Relaxed point defects in Sr3Cu2O6 (I4/mmm)

Each is one defect in a periodic cell, named by the atoms that it adds and removes. Nearby atoms may have rearranged, and its site needn't be the most stable one. Unless it was free, the lattice is the bulk crystal's, which may come from another functional.

One O vacancy (Cu16O47Sr24, net moment 1.5 μB), relaxed in r2SCAN:
87
Lattice="-7.6889 7.6889 0 1.9225 -5.7664 -9.9365 -24.9876 5.7679 -9.9365" pbc="T T T"
O -23.065 1.919 -18.181
O -24.994 3.843 -18.16
O -26.912 5.762 -18.16
O -28.837 7.691 -18.181
Sr -23.062 3.836 -16.317
Sr -26.919 7.693 -16.317
O -24.991 5.765 -15.967
O -21.202 1.865 -15.935
O -11.532 -0.005 -13.855
O -23.061 3.846 -13.857
O -15.383 3.846 -13.855
O -26.909 7.694 -13.857
O -15.372 0.006 -13.847
O -19.223 3.844 -13.843
Sr -9.626 -1.937 -13.499
Sr -13.561 1.817 -13.481
Sr -17.299 1.926 -13.496
Sr -24.973 5.782 -13.507
Sr -21.14 5.768 -13.496
Sr -28.723 9.721 -13.48
Cu -11.532 -0.001 -11.923
Cu -7.69 -0.001 -11.856
Cu -15.379 3.846 -11.923
Cu -19.211 3.856 -11.869
Cu -26.909 7.693 -11.927
Cu -23.073 7.683 -11.877
Cu -30.752 11.535 -11.927
Cu -3.844 -3.844 -11.782
O -11.533 1.974 -11.77
O -13.404 3.845 -11.77
O -23.062 5.773 -11.656
O -24.983 7.694 -11.656
O -7.688 -1.926 -11.633
O -13.454 0.001 -11.636
O -9.615 0.001 -11.633
O -15.376 1.924 -11.636
O -21.142 3.846 -11.633
O -17.303 3.846 -11.641
O -19.22 5.763 -11.641
O -26.91 9.613 -11.633
Sr -24.987 5.769 -9.977
Sr -5.762 -1.925 -9.947
Sr -13.453 1.925 -9.947
Sr -9.614 1.927 -9.947
Sr -21.143 5.769 -9.933
Sr -17.298 5.768 -9.931
Sr -24.987 9.612 -9.933
O -5.765 0.003 -8.26
O -11.532 1.923 -8.255
O -7.686 1.924 -8.26
O -13.455 3.846 -8.255
O -3.843 -1.92 -8.239
O -17.299 3.844 -8.222
O -9.609 3.846 -8.239
O -19.223 5.768 -8.222
O -15.373 5.769 -8.22
O -21.145 7.697 -8.221
O -17.297 7.693 -8.22
O -23.059 9.611 -8.221
Cu -0.002 -3.843 -7.979
Cu -7.69 -0.001 -7.98
Cu -3.843 -0.002 -7.979
Cu -15.376 3.845 -7.972
Cu -11.533 3.845 -7.986
Cu -23.062 7.694 -7.973
Cu -19.221 7.691 -7.972
Cu -26.912 11.533 -7.971
Sr -5.768 1.921 -6.548
Sr -1.925 -1.925 -6.4
Sr -9.602 1.921 -6.384
Sr -17.309 5.758 -6.39
Sr -13.456 5.775 -6.384
Sr -21.13 9.626 -6.393
O -3.897 0.046 -6.007
O -15.369 3.846 -6.029
O -11.534 3.844 -6.041
O -7.643 3.792 -6.007
O -19.221 7.698 -6.029
O -15.315 7.752 -6.001
O -9.616 5.762 -3.919
Sr -3.733 -0.113 -3.547
Sr -7.802 3.956 -3.547
O -3.894 1.924 -1.827
O -5.765 3.795 -1.827
O -1.924 0.004 -1.713
O -7.685 5.765 -1.713
Sr -3.847 3.842 -0.011
